Relaxed point defects in Bi2Mg4O9 (P-3c1)

Each is one defect in a periodic cell, named by the atoms that it adds and removes. Nearby atoms may have rearranged, and its site needn't be the most stable one. Unless it was free, the lattice is the bulk crystal's, which may come from another functional.

In in place of one Bi atom (Bi15InMg32O72, charge +2), loosely relaxed in r2SCAN:
120
Lattice="10.5745 0 0 5.2872 9.1578 0 0 0 14.2295" pbc="T T T"
Mg 10.529 3.119 0.143
Mg 8.169 7.655 0.131
Mg 13.234 7.632 0.246
Mg 5.324 3.075 0.264
O 0.76 0.264 0.479
O 1.086 1.517 1.025
O 3.428 0.144 1.157
O 8.578 0.143 1.196
O 6.362 1.59 1.217
O 3.476 2.861 1.191
O 8.783 2.881 1.191
O 11.339 4.702 1.163
O 6.045 4.849 1.211
O 3.802 6.182 1.244
O 9.014 6.17 1.186
O 11.414 7.442 1.182
Bi 2.646 4.572 2.008
Bi 7.95 4.59 2.009
Bi 10.603 9.148 2.023
In 15.565 8.992 2.264
Mg 2.639 1.436 2.72
Mg 7.912 1.55 2.704
Mg 10.577 6.094 2.677
Mg 5.229 5.927 2.906
O 12.385 3.157 3.51
O 7.136 5.95 3.544
O 6.78 9.057 3.483
O 4.49 1.325 3.569
O 7.116 3.234 3.554
O 4.17 4.45 3.594
O 9.493 4.572 3.561
O 12.427 5.892 3.565
O 9.781 7.778 3.553
O 12.151 9.134 3.583
O 9.716 1.341 3.657
O 4.462 7.601 3.711
Mg 5.279 2.988 4.492
Mg 10.541 3.014 4.461
Mg 7.913 7.611 4.458
Mg 13.184 7.572 4.522
Bi 2.604 4.502 5.136
Bi 7.921 4.559 5.132
Bi 10.561 9.118 5.138
Bi 5.277 9.122 5.164
O 6.1 1.674 5.942
O 11.405 1.678 5.942
O 3.694 2.956 5.946
O 8.975 2.985 5.945
O 6.016 4.42 5.921
O 11.281 4.401 5.923
O 8.749 6.268 5.93
O 11.622 7.545 5.946
O 8.653 8.994 5.919
O 14.001 6.202 5.975
O 6.351 7.553 5.96
O 13.958 8.968 5.977
Mg 2.633 1.492 6.894
Mg 7.918 1.497 6.883
Mg 5.269 6.07 6.895
Mg 10.557 6.072 6.886
Mg 5.278 3.027 7.365
Mg 10.56 3.03 7.361
Mg 7.92 7.601 7.359
Mg 13.204 7.597 7.38
O 1.897 0.11 8.324
O 7.179 0.116 8.308
O 4.204 1.551 8.311
O 9.498 1.555 8.315
O 1.804 2.848 8.309
O 7.086 2.846 8.313
O 4.55 4.69 8.325
O 9.812 4.699 8.312
O 6.854 6.135 8.327
O 12.136 6.126 8.313
O 4.451 7.415 8.329
O 9.732 7.431 8.314
Bi 2.645 4.558 9.097
Bi 7.917 4.554 9.116
Bi 5.281 9.138 9.101
Bi 10.571 9.145 9.099
Mg 2.644 1.517 9.777
Mg 7.929 1.514 9.775
Mg 5.286 6.093 9.79
Mg 10.571 6.089 9.77
O 3.71 0.007 10.706
O 6.079 1.36 10.66
O 11.355 1.358 10.674
O 3.428 3.204 10.67
O 8.693 3.217 10.678
O 6.353 4.597 10.715
O 11.642 4.572 10.663
O 3.436 5.932 10.681
O 8.714 5.933 10.674
O 6.075 7.804 10.715
O 11.367 7.785 10.656
O 14.279 9.134 10.676
Mg 10.556 3.065 11.512
Mg 7.957 7.604 11.486
Mg 13.217 7.607 11.548
Mg 5.298 3.05 11.56
Bi 5.342 0 12.199
Bi 10.539 0.039 12.21
Bi 7.934 4.611 12.238
Bi 13.205 4.566 12.196
O 4.559 1.71 13.038
O 9.721 1.756 12.998
O 12.16 2.996 13.034
O 4.509 4.381 13.044
O 9.845 4.481 13.011
O 9.572 7.566 12.982
O 12.514 9.012 13.023
O 6.884 3.059 13.091
O 12.451 6.287 13.056
O 7.108 6.352 13.113
O 14.896 7.613 13.145
O 7.245 9.103 13.062
Mg 2.811 1.628 13.929
Mg 5.245 5.983 13.892
Mg 7.933 1.531 14.005
Mg 10.633 6.105 13.982

In in place of one Bi atom (Bi15InMg32O72, charge -1, atomic moments summing to 0.9 μB), loosely relaxed in r2SCAN:
120
Lattice="10.5745 0 0 5.2872 9.1578 0 0 0 14.2295" pbc="T T T"
Mg 5.284 3.047 0.221
Mg 10.582 3.04 0.245
Mg 7.892 7.622 0.264
Mg 13.236 7.662 0.254
O 3.406 0.127 1.175
O 8.664 0.168 1.155
O 1.101 1.593 1.156
O 6.339 1.58 1.183
O 3.464 2.855 1.192
O 8.756 2.89 1.17
O 6.019 4.69 1.19
O 11.329 4.714 1.187
O 3.694 6.141 1.173
O 9.001 6.144 1.187
O 6.112 7.423 1.158
O 11.406 7.45 1.188
Bi 5.291 0.004 1.999
Bi 2.647 4.58 2.006
Bi 7.917 4.582 1.997
In 5.291 9.137 1.983
Mg 8.004 1.501 2.65
Mg 5.289 6.18 2.635
Mg 2.596 1.473 2.666
Mg 10.572 6.102 2.663
O 6.867 0.002 3.551
O 4.497 1.36 3.557
O 9.795 1.393 3.58
O 1.859 3.21 3.554
O 7.153 3.207 3.554
O 4.222 4.589 3.553
O 9.505 4.579 3.559
O 7.143 5.94 3.558
O 12.425 5.94 3.565
O 9.794 7.791 3.562
O 15.048 7.775 3.582
O 6.892 9.139 3.586
Mg 5.291 3.054 4.436
Mg 10.568 3.034 4.457
Mg 7.922 7.643 4.458
Mg 13.234 7.635 4.458
Bi 10.576 0.007 5.037
Bi 5.294 0.001 5.113
Bi 2.646 4.573 5.112
Bi 7.929 4.58 5.11
O 6.123 1.71 5.924
O 11.397 1.699 5.947
O 3.712 3.001 5.923
O 6.034 4.444 5.924
O 11.327 4.441 5.929
O 8.761 6.286 5.929
O 14.039 6.273 5.948
O 6.348 7.605 5.944
O 11.642 7.585 5.929
O 13.985 9.015 5.945
O 8.991 3.026 5.953
O 8.703 9.018 5.952
Mg 2.633 1.521 6.87
Mg 7.945 1.517 6.868
Mg 5.293 6.121 6.867
Mg 10.576 6.105 6.873
Mg 10.579 3.044 7.341
Mg 5.289 3.053 7.336
Mg 7.922 7.633 7.339
Mg 13.226 7.639 7.34
O 1.906 0.138 8.317
O 7.181 0.137 8.302
O 4.221 1.578 8.302
O 9.506 1.579 8.317
O 1.817 2.872 8.303
O 7.101 2.865 8.301
O 4.544 4.716 8.299
O 9.836 4.714 8.303
O 6.868 6.149 8.302
O 12.153 6.159 8.302
O 4.456 7.441 8.316
O 9.741 7.443 8.302
Bi 0.002 0 9.105
Bi 2.648 4.584 9.105
Bi 7.936 4.575 9.104
Bi 10.57 9.157 9.104
Mg 2.644 1.53 9.776
Mg 7.929 1.523 9.775
Mg 5.292 6.104 9.774
Mg 10.576 6.105 9.772
O 9.002 0.002 10.67
O 0.789 1.361 10.671
O 6.067 1.361 10.666
O 3.434 3.223 10.667
O 8.723 3.211 10.669
O 6.362 4.573 10.665
O 11.65 4.584 10.666
O 8.721 5.936 10.664
O 14.007 5.948 10.669
O 6.074 7.793 10.67
O 11.356 7.794 10.665
O 8.996 9.155 10.669
Mg 5.288 3.053 11.56
Mg 10.586 3.053 11.566
Mg 7.928 7.621 11.57
Mg 13.212 7.64 11.567
Bi 2.651 4.591 12.236
Bi 7.938 4.566 12.233
Bi 5.286 9.152 12.238
Bi 10.563 9.154 12.234
O 4.447 1.713 13.03
O 9.75 1.715 13.03
O 6.865 2.991 13.032
O 12.162 3.011 13.024
O 4.549 4.45 13.039
O 9.837 4.442 13.033
O 7.106 6.272 13.024
O 12.387 6.298 13.039
O 9.5 7.579 13.041
O 14.786 7.58 13.026
O 7.188 9.012 13.026
O 12.46 9.024 13.023
Mg 2.632 1.515 13.993
Mg 7.938 1.511 14.01
Mg 5.304 6.126 14.019
Mg 10.575 6.107 14.001

In in place of one Bi atom (Bi15InMg32O72, charge +1, atomic moments summing to 0.8 μB), loosely relaxed in r2SCAN:
120
Lattice="10.5745 0 0 5.2872 9.1578 0 0 0 14.2295" pbc="T T T"
Mg 5.286 3.083 0.221
Mg 10.567 3.11 0.193
Mg 13.213 7.662 0.232
Mg 8.06 7.697 0.278
O 3.533 0.225 1.079
O 1.075 1.599 1.121
O 8.484 0.184 1.15
O 6.322 1.658 1.209
O 3.47 2.909 1.151
O 8.775 2.897 1.188
O 11.365 4.734 1.163
O 6.043 4.865 1.202
O 3.799 6.226 1.212
O 9.022 6.156 1.201
O 11.417 7.441 1.18
In 10.313 0.122 1.923
Bi 5.36 0.013 2.002
Bi 2.682 4.616 1.994
Bi 7.94 4.588 2.019
O 6.649 7.951 1.972
Mg 2.711 1.49 2.551
Mg 7.922 1.549 2.671
Mg 10.581 6.094 2.656
Mg 5.298 6.155 2.81
O 7.068 8.794 3.16
O 4.495 1.345 3.55
O 1.872 3.17 3.491
O 9.831 7.78 3.548
O 6.877 0.016 3.58
O 9.824 1.377 3.574
O 7.136 3.204 3.559
O 4.225 4.574 3.565
O 9.51 4.567 3.57
O 7.157 5.894 3.609
O 12.429 5.918 3.553
O 14.999 7.804 3.584
Mg 10.59 3.029 4.433
Mg 5.283 3.029 4.453
Mg 7.999 7.533 4.486
Mg 13.172 7.603 4.471
Bi 2.635 4.54 5.106
Bi 7.932 4.522 5.14
Bi 10.565 9.145 5.117
Bi 15.752 9.118 5.071
O 11.423 1.629 5.844
O 6.098 1.696 5.934
O 3.7 2.973 5.913
O 9.002 2.959 5.94
O 6.028 4.419 5.934
O 11.312 4.397 5.912
O 14.02 6.252 5.936
O 6.335 7.585 5.866
O 11.614 7.56 5.927
O 8.647 8.99 5.879
O 8.746 6.246 5.953
O 13.913 9 5.963
Mg 2.626 1.488 6.857
Mg 7.905 1.508 6.9
Mg 5.275 6.09 6.869
Mg 10.56 6.082 6.879
Mg 10.555 3.032 7.348
Mg 7.913 7.619 7.349
Mg 5.271 3.039 7.352
Mg 13.192 7.617 7.359
O 1.876 0.121 8.296
O 7.169 0.126 8.314
O 4.198 1.551 8.281
O 9.498 1.561 8.308
O 1.796 2.85 8.272
O 7.085 2.865 8.312
O 4.525 4.708 8.295
O 9.806 4.704 8.308
O 12.128 6.14 8.291
O 6.841 6.152 8.301
O 4.448 7.439 8.298
O 9.725 7.443 8.295
Bi 7.906 4.58 9.119
Bi 13.198 4.566 9.08
Bi 15.849 9.147 9.112
Bi 10.556 9.151 9.106
Mg 2.63 1.521 9.755
Mg 7.914 1.525 9.784
Mg 5.267 6.107 9.77
Mg 10.55 6.108 9.769
O 3.41 3.222 10.639
O 11.621 4.58 10.643
O 3.687 0.007 10.677
O 6.057 1.368 10.652
O 11.351 1.362 10.673
O 8.688 3.226 10.685
O 6.339 4.606 10.691
O 8.691 5.961 10.683
O 13.985 5.951 10.663
O 6.061 7.798 10.702
O 11.336 7.792 10.662
O 14.276 9.151 10.687
Mg 5.277 3.059 11.537
Mg 10.548 3.064 11.542
Mg 7.92 7.649 11.589
Mg 13.185 7.636 11.553
Bi 5.275 0.016 12.21
Bi 10.559 0.023 12.232
Bi 7.919 4.622 12.241
Bi 13.188 4.585 12.186
O 4.473 1.746 12.993
O 12.133 3.016 12.999
O 4.503 4.415 13.013
O 9.827 4.475 13.023
O 12.416 6.298 13.04
O 9.508 7.593 13.028
O 12.455 9.031 13.007
O 9.739 1.724 13.063
O 6.857 3.054 13.061
O 7.087 6.336 13.124
O 14.854 7.623 13.145
O 7.131 9.037 13.149
Mg 2.684 1.583 13.926
Mg 5.23 6.008 13.889
Mg 7.892 1.545 13.999
Mg 10.592 6.125 13.981

N in place of one O atom (Bi16Mg32NO71, charge -1), relaxed in r2SCAN:
120
Lattice="10.5745 0 0 5.2872 9.1578 0 0 0 14.2295" pbc="T T T"
Mg 5.29 3.047 0.235
Mg 10.574 3.049 0.23
Mg 7.912 7.628 0.24
Mg 13.237 7.644 0.244
O 1.065 1.592 1.12
O 6.091 7.431 1.127
O 3.405 0.139 1.164
O 8.729 0.146 1.165
O 6.357 1.559 1.177
O 3.479 2.879 1.182
O 8.747 2.888 1.158
O 6.033 4.703 1.181
O 11.319 4.721 1.18
O 3.698 6.131 1.157
O 8.994 6.151 1.187
O 11.409 7.451 1.181
Bi 0.047 0.007 2.04
Bi 7.921 4.579 2.004
Bi 13.212 4.581 2.001
Bi 10.572 9.154 2.004
Mg 2.637 1.544 2.647
Mg 5.27 6.133 2.647
Mg 7.944 1.517 2.652
Mg 10.571 6.098 2.663
O 15.004 7.745 3.546
O 4.507 1.37 3.551
O 9.717 1.408 3.565
O 7.134 3.209 3.553
O 12.419 3.224 3.553
O 4.214 4.577 3.554
O 9.501 4.576 3.559
O 7.131 5.929 3.559
O 12.421 5.945 3.559
O 9.794 7.783 3.561
N 6.864 9.155 3.557
O 12.143 9.156 3.556
Mg 5.285 3.055 4.449
Mg 10.558 3.02 4.464
Mg 7.925 7.607 4.465
Mg 13.231 7.637 4.46
Bi 7.924 4.571 5.11
Bi 13.208 4.574 5.107
Bi 5.331 9.145 5.072
Bi 10.571 9.157 5.107
O 6.122 1.702 5.93
O 3.705 3.002 5.925
O 6.032 4.432 5.932
O 11.32 4.45 5.932
O 8.767 6.274 5.93
O 11.644 7.594 5.935
O 8.692 9.014 5.949
O 14.017 9.007 5.948
O 11.378 1.722 5.984
O 8.985 3.022 5.955
O 14.034 6.265 5.954
O 6.351 7.561 5.994
Mg 2.625 1.525 6.872
Mg 7.951 1.509 6.868
Mg 5.287 6.103 6.882
Mg 10.579 6.106 6.878
Mg 5.289 3.045 7.343
Mg 10.578 3.047 7.349
Mg 7.919 7.622 7.347
Mg 13.23 7.632 7.344
O 1.907 0.135 8.321
O 7.184 0.132 8.304
O 4.222 1.573 8.304
O 9.503 1.577 8.324
O 1.82 2.875 8.313
O 7.101 2.86 8.306
O 4.547 4.709 8.309
O 9.835 4.714 8.31
O 6.87 6.139 8.318
O 12.154 6.158 8.308
O 4.452 7.432 8.33
O 9.743 7.442 8.307
Bi 2.649 4.584 9.114
Bi 7.937 4.567 9.116
Bi 5.29 9.154 9.11
Bi 10.574 9.155 9.112
Mg 2.645 1.528 9.778
Mg 7.934 1.518 9.776
Mg 5.297 6.101 9.784
Mg 10.576 6.104 9.776
O 0.791 1.362 10.67
O 6.076 1.361 10.67
O 3.436 3.217 10.67
O 8.723 3.209 10.67
O 6.36 4.57 10.674
O 11.648 4.584 10.668
O 3.436 5.945 10.671
O 8.723 5.937 10.671
O 6.079 7.792 10.672
O 11.363 7.793 10.671
O 9.003 9.156 10.671
O 14.29 9.156 10.671
Mg 5.288 3.05 11.565
Mg 10.584 3.052 11.558
Mg 7.932 7.626 11.564
Mg 13.221 7.635 11.565
Bi 0.002 0 12.231
Bi 2.65 4.587 12.226
Bi 7.936 4.57 12.228
Bi 10.574 9.156 12.23
O 4.455 1.711 13.035
O 9.739 1.721 13.013
O 6.865 2.996 13.033
O 12.157 3.015 13.023
O 4.548 4.441 13.031
O 9.834 4.445 13.033
O 7.107 6.279 13.029
O 12.389 6.294 13.036
O 9.508 7.581 13.038
O 14.79 7.576 13.017
O 7.195 9.019 13.02
O 12.472 9.022 13.038
Mg 2.632 1.532 13.995
Mg 7.943 1.521 13.997
Mg 5.292 6.106 13.993
Mg 10.577 6.109 13.999

N in place of one O atom (Bi16Mg32NO71, charge +1), loosely relaxed in r2SCAN:
120
Lattice="10.5745 0 0 5.2872 9.1578 0 0 0 14.2295" pbc="T T T"
Mg 5.267 3.072 0.185
Mg 7.976 7.607 0.233
Mg 13.262 7.62 0.175
Mg 10.653 3.08 0.989
O 8.733 0.159 1.141
O 3.39 2.899 1.081
O 1.102 1.467 1.214
O 8.751 2.848 1.184
O 6.036 4.689 1.211
O 9.044 6.111 1.176
O 3.755 6.159 1.213
O 6.166 7.39 1.221
O 3.421 0.089 1.266
O 6.316 1.614 1.258
O 11.399 4.812 1.256
O 11.463 7.486 1.257
Bi 7.915 4.594 2.011
Bi 5.297 9.06 2.037
Bi 5.311 -0.001 2.068
Bi 2.727 4.608 2.053
Mg 2.652 1.489 2.711
Mg 7.941 1.518 2.729
Mg 5.317 6.081 2.688
Mg 10.609 6.117 2.724
O 9.817 1.348 3.526
O 1.853 3.211 3.517
O 9.523 4.539 3.518
O 6.881 0.008 3.601
O 4.494 1.357 3.586
O 7.15 3.214 3.562
O 4.252 4.558 3.588
O 7.169 5.941 3.571
O 12.467 5.94 3.601
O 4.494 7.761 3.58
O 9.808 7.777 3.606
O 6.866 9.119 3.581
Mg 10.585 3.033 4.445
Mg 5.293 3.029 4.473
Mg 7.95 7.615 4.481
Mg 13.218 7.631 4.495
Bi 7.925 4.559 5.114
Bi 13.217 4.58 5.145
Bi 5.305 9.131 5.135
Bi 10.573 9.146 5.16
O 6.109 1.715 5.921
O 11.418 1.707 5.886
O 3.674 2.985 5.937
O 8.994 2.972 5.892
O 6.034 4.434 5.932
O 11.296 4.438 5.893
O 14.048 6.291 5.937
O 6.36 7.549 5.919
O 8.669 8.995 5.938
O 8.769 6.234 5.97
O 11.649 7.576 5.952
O 13.99 9.031 5.952
Mg 2.607 1.497 6.905
Mg 7.925 1.531 6.889
Mg 5.268 6.101 6.902
Mg 10.598 6.084 6.915
Mg 10.571 3.027 7.212
Mg 5.243 3.038 7.354
Mg 7.918 7.636 7.363
Mg 13.219 7.618 7.391
O 7.062 2.857 8.243
O 1.853 0.11 8.273
O 7.149 0.146 8.259
O 4.194 1.526 8.26
O 4.52 4.711 8.282
O 12.157 6.127 8.294
O 6.832 6.191 8.305
O 4.454 7.444 8.312
O 9.731 7.4 8.311
O 9.574 1.673 8.407
O 1.688 2.897 8.351
O 9.836 4.585 8.388
Bi 7.848 4.58 9.034
Bi 10.554 9.132 9.109
Bi 2.656 4.574 9.177
Bi 5.282 9.12 9.214
Mg 2.658 1.479 9.757
Mg 7.862 1.471 9.754
Mg 5.235 6.142 9.829
Mg 10.575 6.129 9.804
Mg 10.536 3.032 9.981
O 8.932 0.007 10.611
O 0.83 1.376 10.581
O 6.035 1.362 10.649
O 3.425 3.145 10.585
O 8.611 3.212 10.569
O 6.281 4.556 10.601
O 11.583 4.583 10.596
O 3.42 5.898 10.718
O 8.673 5.924 10.671
O 11.386 7.799 10.657
O 9.003 9.116 10.665
O 6.015 7.807 10.769
Mg 5.195 3.025 11.514
Mg 13.277 7.612 11.584
Mg 7.874 7.674 11.606
Bi 7.792 4.559 12.097
Bi 10.6 9.129 12.211
Bi 10.506 0.111 12.4
Bi 2.672 4.583 12.357
N 10.4 3.265 12.567
O 4.455 1.68 13.049
O 6.959 2.935 13.014
O 4.736 4.436 12.992
O 12.34 6.397 13.044
O 14.797 7.493 13.049
O 9.812 4.346 13.12
O 7.175 6.236 13.077
O 9.565 7.562 13.067
O 7.249 8.958 13.085
O 12.499 9.1 13.051
O 11.423 2.947 13.246
Mg 5.308 6.1 13.955
Mg 2.724 1.332 14.066
Mg 7.774 1.511 14.137
Mg 10.675 6.21 14.076

N in place of one O atom (Bi16Mg32NO71, charge +3), loosely relaxed in r2SCAN:
120
Lattice="10.5745 0 0 5.2872 9.1578 0 0 0 14.2295" pbc="T T T"
Mg 7.819 1.68 0.023
Mg 5.271 3.069 0.299
Mg 13.355 7.521 0.31
Mg 7.988 7.606 0.265
Mg 10.67 3.174 0.37
O 0.986 1.497 1.013
O 8.729 0.159 1.077
O 6.12 7.483 1.129
O 11.47 7.54 1.078
O 3.421 0.127 1.22
O 3.448 2.85 1.197
O 8.839 2.884 1.206
O 6.084 4.715 1.198
O 11.4 4.779 1.213
O 3.786 6.099 1.233
O 9.061 6.131 1.17
O 6.331 1.615 1.267
Bi 7.966 4.6 2.029
Bi 5.296 9.149 2.022
Bi 10.597 9.15 2.027
Bi 2.697 4.569 2.063
Mg 2.697 1.518 2.713
Mg 5.328 6.099 2.682
Mg 10.617 6.1 2.689
Mg 7.943 1.542 2.773
O 1.592 0.014 3.549
O 4.536 1.361 3.577
O 9.814 1.369 3.551
O 1.881 3.208 3.567
O 7.173 3.238 3.574
O 4.252 4.58 3.593
O 9.533 4.587 3.564
O 12.467 5.95 3.579
O 7.179 5.966 3.555
O 4.518 7.798 3.554
O 9.83 7.783 3.557
O 12.182 9.147 3.562
Mg 5.315 3.059 4.468
Mg 10.603 3.067 4.47
Mg 7.962 7.643 4.451
Mg 13.243 7.635 4.48
Bi 0.025 0.012 5.126
Bi 5.311 0.007 5.126
Bi 7.954 4.597 5.131
Bi 2.671 4.602 5.152
O 6.133 1.721 5.931
O 3.73 3.025 5.941
O 9.027 3.017 5.925
O 6.06 4.473 5.934
O 11.349 4.451 5.944
O 8.779 6.301 5.941
O 6.366 7.602 5.944
O 8.702 9.031 5.929
O 13.992 9.032 5.932
O 11.412 1.715 5.951
O 14.069 6.314 5.964
O 11.662 7.607 5.954
Mg 7.95 1.546 6.819
Mg 2.664 1.55 6.856
Mg 5.306 6.127 6.889
Mg 10.602 6.112 6.87
Mg 5.298 3.092 7.328
Mg 7.948 7.644 7.324
Mg 10.577 3.069 7.351
Mg 13.232 7.661 7.36
O 7.112 2.941 8.248
O 1.956 0.156 8.303
O 7.186 0.179 8.307
O 4.225 1.617 8.293
O 1.81 2.882 8.322
O 9.834 4.73 8.317
O 4.564 4.75 8.311
O 12.171 6.185 8.333
O 9.752 7.436 8.302
O 9.494 1.564 8.352
O 6.851 6.239 8.358
O 4.427 7.521 8.418
Bi 5.267 0.012 9.026
Bi 0.104 0.05 9.112
Bi 2.667 4.59 9.1
Bi 7.926 4.644 9.094
Mg 7.826 1.663 9.618
Mg 2.639 1.561 9.759
Mg 5.279 6.125 9.814
Mg 10.581 6.122 9.759
O 5.986 1.369 10.648
O 8.702 3.212 10.647
O 8.915 9.107 10.59
O 11.27 1.385 10.67
O 3.42 3.181 10.695
O 6.371 4.59 10.683
O 11.673 4.638 10.668
O 3.468 5.859 10.685
O 8.735 5.936 10.681
O 11.363 7.815 10.703
O 5.911 7.886 10.771
O 8.479 0.124 10.92
Mg 10.602 3.15 11.364
Mg 7.852 7.568 11.52
Mg 5.293 3.074 11.578
Mg 13.203 7.375 11.573
N 8.293 0.799 12.02
Bi 10.362 9.132 12.096
Bi 2.638 4.492 12.249
Bi 7.94 4.557 12.231
Bi 5.453 9.152 12.562
O 7.503 0.141 12.833
O 12.083 2.907 13.014
O 9.838 4.262 13.025
O 7.129 6.27 13.037
O 9.571 7.494 13.012
O 14.773 7.462 13.01
O 7.436 8.954 13.016
O 4.503 1.678 13.065
O 6.872 3.005 13.078
O 4.521 4.371 13.074
O 12.402 6.241 13.062
Mg 2.684 1.493 14.042
Mg 5.307 6.059 13.992
Mg 10.623 6.076 14.01

N in place of one O atom (Bi16Mg32NO71, atomic moments summing to 0.9 μB), loosely relaxed in r2SCAN:
120
Lattice="10.5745 0 0 5.2872 9.1578 0 0 0 14.2295" pbc="T T T"
Mg 5.266 3.059 0.173
Mg 7.947 7.622 0.209
Mg 13.248 7.625 0.18
Mg 10.639 3.106 0.858
O 3.395 2.893 1.101
O 9.036 6.095 1.147
O 8.707 0.162 1.159
O 1.072 1.496 1.24
O 8.741 2.851 1.162
O 6.036 4.695 1.211
O 3.746 6.166 1.225
O 6.148 7.416 1.244
O 3.394 0.097 1.266
O 6.297 1.604 1.286
O 11.404 4.807 1.271
O 11.449 7.48 1.266
Bi 7.913 4.59 2.015
Bi 2.727 4.604 2.064
Bi 5.277 9.082 2.052
Bi 10.571 9.149 2.073
Mg 2.639 1.496 2.712
Mg 7.923 1.513 2.731
Mg 5.314 6.091 2.692
Mg 10.607 6.111 2.723
O 9.795 1.348 3.544
O 1.863 3.212 3.539
O 9.517 4.545 3.52
O 6.866 0 3.607
O 4.481 1.351 3.596
O 7.149 3.212 3.564
O 4.256 4.562 3.591
O 7.166 5.942 3.572
O 12.464 5.94 3.607
O 4.486 7.766 3.591
O 9.795 7.77 3.604
O 6.856 9.129 3.592
Mg 10.583 3.035 4.438
Mg 5.29 3.027 4.475
Mg 7.941 7.617 4.482
Mg 13.213 7.63 4.498
Bi 7.922 4.56 5.125
Bi 5.299 9.133 5.148
Bi 2.645 4.58 5.152
Bi 10.571 9.143 5.168
O 6.111 1.715 5.919
O 11.418 1.711 5.885
O 3.68 2.984 5.938
O 8.997 2.972 5.881
O 6.023 4.434 5.915
O 11.297 4.438 5.89
O 14.053 6.292 5.935
O 6.358 7.546 5.917
O 11.646 7.568 5.948
O 8.664 8.994 5.935
O 8.774 6.242 5.954
O 13.979 9.032 5.953
Mg 2.608 1.498 6.909
Mg 7.927 1.543 6.902
Mg 5.277 6.095 6.912
Mg 10.594 6.074 6.924
Mg 10.568 3.035 7.221
Mg 5.259 3.042 7.365
Mg 7.917 7.62 7.371
Mg 13.219 7.619 7.392
O 4.2 1.524 8.249
O 7.075 2.881 8.24
O 1.854 0.104 8.259
O 7.148 0.147 8.252
O 1.704 2.897 8.338
O 4.517 4.712 8.272
O 12.165 6.128 8.286
O 6.842 6.165 8.293
O 4.455 7.44 8.299
O 9.743 7.412 8.286
O 9.575 1.651 8.369
O 9.837 4.59 8.373
Bi 7.866 4.585 9.118
Bi 10.557 9.132 9.105
Bi 2.662 4.577 9.179
Bi 5.278 9.118 9.195
Mg 7.865 1.49 9.75
Mg 2.665 1.485 9.752
Mg 5.257 6.129 9.83
Mg 10.559 6.128 9.798
Mg 10.536 3.041 10.014
O 8.924 0.007 10.595
O 0.833 1.371 10.551
O 6.027 1.354 10.638
O 3.448 3.15 10.577
O 8.637 3.181 10.561
O 6.292 4.567 10.631
O 11.599 4.592 10.585
O 8.689 5.95 10.637
O 3.431 5.918 10.71
O 11.376 7.8 10.656
O 8.995 9.114 10.655
O 6.004 7.817 10.752
Mg 5.232 3.035 11.529
Mg 13.262 7.624 11.584
Mg 7.861 7.651 11.595
Bi 7.786 4.558 12.237
Bi 10.576 9.14 12.212
Bi 10.504 0.115 12.379
Bi 2.709 4.608 12.358
N 10.588 3.206 12.538
O 4.401 1.676 13.043
O 6.835 2.808 13.015
O 4.749 4.458 13.016
O 10.053 4.246 13.149
O 7.081 6.378 13.074
O 12.344 6.407 13.051
O 14.775 7.517 13.057
O 9.56 7.562 13.073
O 7.243 8.997 13.066
O 12.469 9.079 13.059
O 11.612 2.813 13.21
Mg 5.297 6.132 13.96
Mg 2.681 1.363 14.056
Mg 7.733 1.492 14.136
Mg 10.683 6.208 14.067
